Relaxed crystal structures

VW2C3 (R-3m), relaxed in r2SCAN:
{"group": "R-3m", "cell": {"a": 2.933, "c": 71.684}, "sites": [["V", "3a", 0, 0, 0], ["V", "6c", 0, 0, 0.1504], ["W", "6c", 0, 0, 0.3689], ["W", "6c", 0, 0, 0.4083], ["W", "6c", 0, 0, 0.4478], ["C", "6c", 0, 0, 0.6838], ["C", "6c", 0, 0, 0.7221], ["C", "6c", 0, 0, 0.7611], ["C", "6c", 0, 0, 0.7994], ["C", "3b", 0, 0, 0.5]]}

TiW4C5 (R-3m), relaxed in r2SCAN:
{"group": "R-3m", "cell": {"a": 2.943, "c": 82.887}, "sites": [["Ti", "3a", 0, 0, 0], ["Ti", "3b", 0, 0, 0.5], ["W", "6c", 0, 0, 0.3646], ["W", "6c", 0, 0, 0.3987], ["W", "6c", 0, 0, 0.4328], ["W", "6c", 0, 0, 0.467], ["C", "6c", 0, 0, 0.6822], ["C", "6c", 0, 0, 0.7153], ["C", "6c", 0, 0, 0.7492], ["C", "6c", 0, 0, 0.7832], ["C", "6c", 0, 0, 0.8168]]}

TiW4C5 (R-3m), no spin, relaxed in r2SCAN:
{"group": "R-3m", "cell": {"a": 2.946, "c": 82.13}, "sites": [["Ti", "6c", 0, 0, 0.6822], ["W", "6c", 0, 0, 0.0469], ["W", "6c", 0, 0, 0.0813], ["W", "6c", 0, 0, 0.1158], ["W", "6c", 0, 0, 0.15], ["C", "3a", 0, 0, 0], ["C", "6c", 0, 0, 0.3646], ["C", "6c", 0, 0, 0.3978], ["C", "6c", 0, 0, 0.432], ["C", "6c", 0, 0, 0.4662], ["C", "3b", 0, 0, 0.5]]}
